Relaxed structures: amorphous Ge33Se37Te30

A learned potential made each cell by melting and quenching, and DFT then relaxed it at 0 K.

A cell of the glass, with its volume free (Ge33Se37Te30), relaxed in r2SCAN+rVV10:
100
Lattice="14.5205 0 0 0 14.5205 0 0 0 14.5205" pbc="T T T"
Ge 9.822 1.202 0.246
Se 0.862 6.571 0.237
Te 6.676 10.671 0.359
Ge 12.025 11.748 0.901
Te 7.604 14.476 0.863
Ge 13.453 5.351 1.007
Se 5.991 4.236 1.097
Se 4.063 13.077 1.202
Se 12.421 7.496 1.304
Ge 7.596 8.483 1.307
Ge 1.078 11.801 1.884
Te 0.08 0.459 1.992
Ge 4.657 10.851 1.986
Ge 5.511 2.004 2.062
Se 9.102 5.405 2.078
Se 10.488 13.087 2.138
Te 2.476 4.577 2.23
Te 2.556 9.409 2.279
Te 10.917 2.354 2.369
Se 13.369 10.809 2.559
Ge 10.531 7.19 2.654
Se 9.432 9.272 2.659
Ge 12.159 0.125 2.873
Te 5.922 7.538 3.077
Ge 0.003 4.844 3.178
Se 3.217 2.387 3.368
Te 7 2.974 4.18
Ge 5.611 10.038 4.164
Ge 7.968 5.631 4.307
Se 1.729 12.292 4.28
Te 0.189 7.195 4.401
Ge 0.504 14.274 4.494
Te 13.35 3.1 4.696
Se 11.029 6.415 4.859
Te 7.882 11.038 5.132
Se 12.684 14.013 5.105
Te 5.067 13.93 5.389
Ge 4.559 2.8 5.498
Te 4.074 5.674 5.62
Te 3.671 9.732 5.862
Te 11.15 10.562 6.107
Te 8.969 0.619 6.233
Te 1.347 1.493 6.289
Te 1.349 5.903 6.47
Ge 10.685 8.039 6.588
Te 13.835 10.457 6.641
Ge 7.302 13.16 6.591
Ge 12.693 4.778 6.838
Se 10.223 3.907 6.86
Ge 3.262 14.514 7.237
Se 8.439 7.621 7.309
Se 6.782 4.09 7.863
Te 5.45 9.516 8.017
Ge 8.78 5.383 8.073
Te 10.987 14.449 8.116
Ge 4.745 5.325 8.165
Te 2.505 12.268 8.27
Te 12.306 7.382 8.56
Se 13.442 3.297 8.749
Se 7.431 12.484 8.893
Te 2.979 3.671 9.248
Ge 13.867 11.09 9.192
Te 4.236 1.248 9.314
Ge 11.04 2.534 9.33
Te 0.233 13.526 9.32
Te 4.342 7.528 9.508
Se 8.047 1.672 9.769
Ge 9.006 14.025 9.85
Se 1.083 9.676 10.024
Se 9.304 5.438 10.399
Ge 10.388 7.57 10.38
Se 11.855 10.989 10.463
Ge 12.911 5.048 10.641
Se 0.699 5.948 10.766
Se 8.859 9.385 10.85
Te 12.553 1.077 11.264
Se 6.266 4.082 11.584
Ge 7.594 2.199 12.031
Te 7.05 8.042 11.993
Se 9.296 13.125 12.021
Ge 1.465 10.774 12.097
Se 5.648 13.148 12.055
Se 11.798 7.398 12.286
Se 1.777 13.136 12.305
Ge 12.306 9.745 12.476
Ge 1.459 5.246 12.874
Se 3.747 5.842 12.904
Se 3.586 10.087 12.925
Ge 11.105 14.414 13.044
Ge 6.206 0.576 13.286
Se 0.873 2.979 13.307
Se 9.306 3.109 13.393
Ge 3.793 12.43 13.387
Te 12.931 3.59 13.467
Ge 4.973 3.901 13.546
Se 14.396 9.851 13.6
Se 4.068 1.663 13.68
Se 13.013 13.199 13.802
Se 8.116 6.969 14.043
Se 10.648 10.333 14.073

A cell of the glass, with its volume free (Ge33Se37Te30), relaxed in r2SCAN+rVV10:
100
Lattice="14.6992 0 0 0 14.6992 0 0 0 14.6992" pbc="T T T"
Se 11.393 0.383 0.164
Ge 10.649 5.407 0.348
Ge 7.492 6.872 0.63
Se 2.738 5.912 0.721
Te 13.79 7.528 0.699
Te 6.876 0.158 0.904
Te 6.594 4.408 0.921
Te 2.343 10.476 0.959
Ge 6.652 12.278 1.131
Ge 12.294 13.017 1.135
Ge 14.527 9.927 1.212
Se 3.026 2.07 1.522
Te 0.259 13.95 1.5
Se 12.463 4.48 1.634
Se 5.868 8.348 1.586
Te 8.913 11.103 1.707
Se 9.594 6.976 1.769
Te 14.035 1.732 2.286
Ge 3.053 4.318 2.392
Te 4.725 12.197 2.892
Te 12.83 6.534 3.139
Te 9.469 2.252 3.152
Te 5.433 4.9 3.335
Se 13.795 10.655 3.37
Se 11.534 13.333 3.453
Ge 7.759 14.666 3.461
Ge 11.86 0.947 3.581
Te 0.689 12.591 3.928
Se 1.425 4.565 4.16
Te 5.662 1.303 4.898
Ge 5.856 11.036 4.889
Se 5.039 8.797 5.063
Te 8.4 10.585 5.147
Se 8.237 6.537 5.322
Ge 3.87 13.857 5.301
Te 1.512 2.264 5.41
Te 11.75 8.89 5.394
Ge 10.121 2.91 5.665
Se 11.56 4.835 5.652
Se 1.112 8.361 5.656
Te 12.254 1.461 6.122
Ge 7.151 8.488 6.106
Ge 10.388 6.788 6.349
Se 8.891 14.096 6.326
Se 5.264 12.408 6.739
Ge 7.31 1.04 6.902
Se 4.021 5.925 6.863
Ge 13.968 9.3 6.855
Se 14.267 11.673 6.909
Se 8.34 3.185 7.198
Ge 1.892 6.884 7.355
Te 2.218 14.439 7.447
Se 0.198 5.272 7.833
Ge 1.329 3.191 7.855
Se 10.875 10.885 8.118
Ge 3.736 10.436 8.167
Ge 1.6 11.959 8.239
Te 10.384 14.54 8.416
Te 6.701 8.746 8.677
Te 10.225 6.645 8.903
Ge 4.79 6.965 8.904
Se 6.287 0.512 8.988
Se 3.449 2.877 8.957
Se 13.814 8.437 9.042
Se 14.579 1.831 9.25
Ge 11.449 8.875 9.268
Te 2.512 8.15 9.596
Te 10.842 3.126 10.044
Ge 8.27 14.296 9.977
Ge 2.056 0.666 10.206
Se 4.443 11.607 10.241
Ge 10.383 11.555 10.348
Se 0.71 12.689 10.435
Se 8.03 11.956 10.479
Ge 13.569 3.869 10.578
Se 5.57 5.474 10.563
Ge 3.593 4.176 11.034
Te 11.786 13.571 11.261
Se 10.891 9.512 11.475
Se 1.54 5.186 11.617
Ge 2.608 11.925 11.701
Te 8.263 0.863 12.223
Ge 11.115 3.846 12.439
Se 14.638 9.123 12.616
Se 4.362 2.687 12.671
Te 3.836 8.028 12.651
Se 13.251 2.826 12.848
Se 11.347 6.201 12.902
Te 0.955 0.644 13.06
Ge 2.107 9.921 13.121
Se 7.714 7.925 13.175
Ge 10.08 13.98 13.244
Te 3.294 13.856 13.325
Te 9.324 11.522 13.743
Se 5.667 11.446 13.775
Te 13.347 11.12 13.904
Ge 2.319 2.78 14.009
Ge 0.882 4.872 14.045
Ge 5.789 9.067 14.014
Se 9.461 3.499 14.167

A cell of the glass, with its volume free (Ge33Se37Te30), relaxed in r2SCAN+rVV10:
100
Lattice="14.6568 0 0 0 14.6568 0 0 0 14.6568" pbc="T T T"
Ge 0.023 14.355 0.017
Ge 7.581 7.324 0.092
Se 1.622 4.813 0.334
Te 2.306 13.003 0.387
Se 9.142 13.546 0.441
Te 6.042 5.297 0.524
Se 3.878 1.975 0.746
Ge 13.923 5.342 0.66
Te 10.184 6.777 0.944
Se 13.935 7.695 0.853
Se 3.168 8.633 1.091
Se 6.985 9.401 1.107
Se 9.914 2.829 1.341
Ge 1.788 2.727 1.634
Ge 12.52 12.083 1.738
Te 10.378 10.532 1.758
Se 5.653 12.698 1.925
Te 14.307 1.284 2.039
Te 0.208 11.104 2.411
Ge 5.122 8.934 2.496
Ge 7.832 13.367 2.469
Se 13.393 4.81 2.922
Se 11.885 13.989 3.016
Ge 14.092 7.165 3.218
Te 7.575 1.072 3.543
Se 5.311 6.797 3.531
Te 9.092 11.576 3.928
Te 2.102 3.873 3.955
Te 4.89 11.059 4.04
Te 4.771 3.405 4.17
Te 1.764 7.627 4.355
Se 2.213 14.098 4.496
Te 12.552 8.763 4.607
Ge 0.464 12.541 4.592
Te 10.183 1.422 4.701
Ge 12.932 13.523 5.134
Se 7.595 4.327 5.209
Se 10.783 5.827 5.294
Ge 5.509 7.661 5.746
Se 7.729 8.571 5.782
Te 13.296 1.382 5.934
Ge 9.827 3.697 5.906
Ge 0.165 8.974 5.916
Se 3.961 9.361 6.082
Ge 4.744 1.758 6.247
Te 5.377 13.928 6.281
Se 1.026 11.149 6.469
Se 11.862 12.029 6.567
Ge 9.263 7.048 6.754
Ge 2.775 13.569 6.915
Te 2.199 1.72 7.065
Se 4.735 6.032 7.298
Ge 6.655 4.672 7.36
Te 13.834 5.569 7.589
Te 8.205 12.456 7.625
Te 10.751 8.886 7.81
Se 6.165 2.465 8.089
Se 10.521 3.426 8.177
Ge 12.118 1.64 8.267
Te 0.07 8.06 8.359
Ge 13.341 12.987 8.432
Se 8.339 5.83 8.603
Ge 8.838 10.303 8.913
Te 2.797 3.291 9.26
Se 3.386 11.347 9.314
Se 11.417 14.334 9.344
Se 6.689 9.232 9.386
Ge 0.385 4.253 9.471
Se 13.562 2.431 10.02
Te 7.041 13.237 10.024
Se 13.701 11.155 10.108
Ge 5.52 11.128 10.245
Ge 2.384 13.4 10.398
Te 8.903 1.435 10.649
Te 11.84 7.317 11.039
Se 9.82 11.091 10.956
Se 5.843 4.308 11.073
Ge 11.923 9.967 11.118
Te 1.006 5.867 11.419
Te 4.561 0.069 11.526
Ge 7.588 3.137 12.105
Se 4.903 7.579 12.057
Se 9.231 4.846 12.413
Te 8.146 8.429 12.476
Ge 2.526 11.885 12.486
Te 0.741 1.11 12.628
Se 10.512 1.221 12.597
Se 1.626 9.67 12.605
Ge 2.41 3.974 12.68
Ge 4.624 5.351 12.959
Te 5.141 11.283 13.009
Ge 10.627 8.077 13.224
Ge 3.746 9.063 13.501
Ge 3.076 0.506 13.646
Se 12.749 4.308 13.56
Se 12.018 9.988 13.566
Se 6.847 1.837 13.946
Se 12.816 13.014 14.187
Ge 10.489 4.419 14.354
Ge 9.039 1.154 14.491

A cell of the glass, with its volume free (Ge33Se37Te30), relaxed in r2SCAN+rVV10:
100
Lattice="14.729 0 0 0 14.729 0 0 0 14.729" pbc="T T T"
Te 3.294 1.716 0.098
Ge 13.296 0.378 0.22
Ge 7.71 4.431 0.442
Te 8.905 2.121 0.578
Te 13.881 3.033 0.617
Se 2.404 5.266 0.633
Ge 12.44 10.995 0.724
Ge 5.892 12.326 1.435
Se 7.165 14.34 1.707
Te 2.288 8.928 1.797
Ge 9.797 6.86 1.867
Se 11.409 0.27 2.002
Se 7.037 10.29 1.959
Te 7.257 6.377 2.128
Ge 14.392 8.438 2.123
Te 10.992 4.664 2.477
Se 3.833 12.219 2.67
Te 0.641 14.544 2.739
Ge 0.169 2.359 2.903
Te 13.17 11.312 3.225
Te 10.733 8.867 3.382
Ge 12.92 13.942 3.441
Se 2.06 3.629 3.643
Se 14.358 6.601 3.778
Ge 8.032 14.103 3.955
Se 6.022 3.039 4.059
Se 9.556 12.303 4.133
Te 3.884 14.289 4.13
Ge 7.773 10.751 4.196
Se 13.108 2.927 4.35
Se 9.161 1.256 4.786
Ge 12.363 7.07 4.891
Ge 4.607 4.851 4.987
Se 8.708 8.678 4.967
Te 10.549 5.27 5.171
Se 1.151 9.736 5.305
Ge 6.061 13.617 5.332
Se 6.148 11.3 5.847
Se 12.44 14.182 5.8
Ge 7.192 2.124 5.861
Ge 0.565 12.144 5.928
Ge 1.752 3.373 6.011
Ge 13.496 1.532 6.21
Te 6.77 6.003 6.297
Se 1.08 1.145 6.547
Se 0.241 5.085 6.734
Se 4.121 8.503 6.783
Se 3.847 3.625 7.013
Se 12.667 7.764 7.117
Ge 14.496 9.309 7.136
Se 6.112 0.379 7.156
Se 13.551 11.401 7.526
Te 7.837 3.757 7.793
Te 2.748 12.273 7.839
Se 12.455 2.488 8.13
Ge 5.555 7.272 8.26
Ge 2.943 9.677 8.471
Te 9.686 7.758 8.575
Ge 14.207 4.055 8.726
Se 0.984 8.449 8.986
Te 9.131 1.522 9.521
Te 7.321 8.66 9.624
Se 14.257 14.491 9.667
Se 4.234 5.97 9.793
Te 1.642 3.216 9.86
Ge 1.467 13.15 10.034
Se 6.415 12.634 10.105
Te 10.636 12.607 10.144
Te 10.52 5.637 10.31
Se 4.293 9.829 10.435
Te 13.236 5.783 10.476
Ge 7.26 0.065 10.646
Te 5.404 1.983 10.925
Se 1.145 11.207 11.339
Ge 12.681 13.742 11.326
Ge 3.91 7.678 11.434
Te 7.923 3.301 11.461
Te 3.19 14.479 11.451
Te 12.098 9.601 11.873
Ge 13.823 11.725 12.334
Te 0.494 3.029 12.391
Se 1.72 7.49 12.354
Ge 10.227 11.405 12.434
Ge 6.869 12.306 12.456
Te 11.846 1.057 12.653
Se 8.137 10.319 12.749
Se 8.173 14.255 12.815
Ge 1.36 0.53 13.287
Ge 2.947 3.994 13.325
Se 5.955 4.311 13.565
Te 5.267 7.906 13.634
Ge 5.911 1.746 13.723
Se 4.995 12.267 13.943
Te 10.104 4.387 14.045
Se 9.913 7.786 14.378
Ge 12.127 8.71 14.386
Ge 2.831 7.418 14.515
Se 14.568 11.513 14.548
Se 10.794 12.504 14.496
Te 13.904 6.918 14.661

A cell of the glass, with its volume free (Ge33Se37Te30), relaxed in r2SCAN+rVV10:
100
Lattice="14.6888 0 0 0 14.6888 0 0 0 14.6888" pbc="T T T"
Ge 4.097 3.19 0.081
Se 13.979 3.531 0.097
Ge 12.246 14.161 0.533
Se 14.662 14.357 0.578
Ge 7.614 4.332 1.034
Te 6.373 6.742 1.116
Te 1.7 10.684 1.166
Se 5.998 2.632 1.509
Te 2.345 4.579 1.566
Te 8.609 10.076 1.622
Te 10.94 1.378 1.684
Se 12.172 12.145 1.892
Ge 14.576 12.401 1.884
Ge 13.53 4.145 2.368
Te 7.708 12.518 2.462
Se 3.266 0.523 2.893
Se 3.376 7.805 2.916
Se 14.648 6.076 3.002
Te 9.004 3.708 3.145
Ge 4.649 5.69 3.11
Ge 7.077 8.419 3.05
Ge 2.099 2.588 3.345
Te 11.34 5.24 3.28
Ge 10.456 8.921 3.516
Te 13.058 9.198 3.511
Se 4.15 11.527 3.732
Te 14.307 2.059 3.789
Ge 4.881 9.246 4.017
Se 0.452 12.778 4.242
Te 8.538 7.249 4.824
Se 6.81 0.927 4.893
Ge 4.406 1.047 4.915
Ge 2.132 11.196 4.934
Ge 8.739 12.454 4.883
Se 1.239 8.978 5
Te 10.206 14.619 4.982
Ge 12.615 11.388 5.085
Se 3.452 3.194 5.273
Se 10.145 10.576 5.366
Te 5.898 6.337 5.774
Se 12.105 13.59 6.243
Se 0.834 5.074 6.271
Se 7.045 11.988 6.486
Te 4.892 8.734 6.564
Te 12.364 2.916 6.757
Se 4.054 14.389 6.838
Ge 6.435 14.256 6.859
Te 8.631 4.062 7.036
Te 11.901 7.086 7.099
Ge 0.628 9.76 7.173
Se 13.093 10.499 7.313
Se 2.24 11.53 7.302
Ge 10.967 4.784 7.943
Ge 14.296 6.381 7.861
Se 1.114 1.437 7.959
Ge 1.314 3.791 8.226
Te 11.617 1.119 8.69
Se 0.926 8.111 8.843
Se 3.57 4.153 8.911
Te 7.509 0.442 9.055
Te 7.074 4.653 9.232
Te 10.192 11.863 9.159
Se 8.599 8.205 9.298
Ge 14.097 0.714 9.483
Se 14.335 13.089 9.635
Se 14.355 4.75 9.676
Se 5.919 11.364 9.762
Ge 7.897 12.705 10.005
Se 10.92 4.923 10.34
Se 12.393 8.747 10.311
Ge 8.847 6.104 10.401
Se 4.82 7.428 10.42
Ge 10.179 9.584 10.405
Te 3.373 14.397 10.772
Ge 3.574 5.432 10.943
Te 2.065 10.248 11.53
Ge 2.59 2.192 11.794
Ge 0.858 13.496 11.778
Te 14.511 1.499 11.924
Ge 11.206 1.483 12.126
Te 1.293 6.043 12.057
Ge 5.828 11.803 12.129
Ge 4.028 8.688 12.291
Se 7.984 12.802 12.373
Te 5.178 3.952 12.487
Te 8.5 1.977 12.571
Se 8.039 6.444 12.571
Ge 12.32 9.423 12.583
Se 9.987 9.753 12.793
Se 13.507 11.469 12.983
Se 11.345 13.887 13.045
Te 4.227 13.523 13.243
Se 5.849 9.752 13.391
Ge 8.739 4.339 13.502
Ge 0.532 9.974 13.663
Se 10.918 4.953 14.111
Te 2.909 7.147 14.056
Te 13.735 7.851 14.09
Se 2.641 1.418 14.172
Ge 11.763 2.738 14.268

A cell of the glass, with its volume free (Ge33Se37Te30), relaxed in r2SCAN+rVV10:
100
Lattice="14.6245 0 0 0 14.6245 0 0 0 14.6245" pbc="T T T"
Se 6.698 2.38 0.004
Te 5.557 12.247 0.115
Se 11.929 7.275 0.261
Te 12.992 2.574 0.564
Te 8.109 6.315 0.66
Se 12.532 12.648 0.824
Se 0.887 5.578 0.863
Se 2.966 8.895 1.145
Te 10.511 3.609 1.223
Se 4.281 4.932 1.191
Ge 6.56 4.284 1.426
Se 9.5 10.7 1.691
Ge 1.427 12.174 1.749
Se 0.624 14.514 1.74
Ge 1.203 7.571 2.064
Ge 3.896 12.48 2.085
Te 13.722 9.095 2.249
Se 4.369 0.251 2.371
Ge 10.443 12.937 2.358
Se 5.614 8.145 2.861
Ge 7.182 11.159 3.013
Se 1.87 3.012 3.117
Te 9.463 6.638 3.114
Ge 4.345 6.16 3.245
Ge 2.239 0.676 3.326
Te 12.95 0.769 3.338
Se 7.009 3.412 3.601
Se 13.179 4.93 3.762
Ge 10.361 9.617 3.789
Te 0.438 10.912 3.816
Se 7.783 13.463 3.969
Ge 14.346 2.908 4.075
Se 2.168 6.714 4.076
Se 4.486 11.508 4.177
Ge 7.423 7.722 4.34
Te 10.842 2.448 4.738
Ge 5.589 4.816 4.915
Te 11.484 11.96 4.956
Ge 4.661 13.854 5.093
Se 8.13 9.839 5.161
Se 2.093 14.166 5.336
Ge 9.325 13.133 5.744
Se 13.344 8.201 5.809
Ge 14.203 5.843 5.917
Se 6.828 6.391 6.205
Se 0.044 2.48 6.395
Te 4.308 3.173 6.416
Ge 9.8 0.781 6.536
Te 3.367 8.576 6.492
Ge 12.396 2.777 6.885
Te 7.426 1.666 7.169
Se 11.934 5.144 7.238
Te 2.791 5.196 7.672
Se 8.459 12.299 7.821
Se 4.668 13.291 7.778
Ge 14.024 8.763 8.012
Te 1.36 10.458 8.008
Se 10.055 8.606 8.185
Se 11.43 1.154 8.285
Te 5.192 9.105 8.431
Ge 6.894 14.031 8.373
Se 12.109 11.949 8.591
Te 8.537 4.892 8.891
Se 0.485 6.862 9.067
Se 2.705 1.317 9.155
Ge 13.291 5.353 9.215
Ge 11.99 9.688 9.219
Ge 4.549 11.427 9.398
Se 14.093 3.188 9.648
Ge 1.942 3.542 9.57
Te 14.419 12.139 9.821
Ge 9.736 6.956 9.851
Se 5.796 2.677 10.485
Se 11.879 6.372 10.845
Te 6.768 11.432 10.928
Te 6.617 14.308 10.971
Ge 7.616 4.041 11.156
Te 2.767 12.265 11.238
Ge 2.469 0.25 11.279
Se 2.415 4.524 11.631
Te 12.565 0.257 11.708
Te 11.626 9.566 11.867
Se 9.567 2.85 11.95
Te 8.715 7.919 12.054
Se 3.759 9.187 12.091
Te 10.03 11.756 12.128
Te 6.508 6.037 12.443
Ge 4.438 3.426 12.499
Se 0.456 7.893 12.477
Te 0.42 0.899 12.764
Te 13.147 4.151 12.884
Se 3.686 1.132 13.119
Ge 5.842 9.952 13.25
Ge 10.672 5.45 13.637
Ge 11.43 13.428 13.561
Ge 1.984 9.328 13.651
Te 0.709 11.583 13.927
Ge 13.931 6.426 13.973
Ge 9.03 2.17 14.178
Te 9.042 14.24 14.428
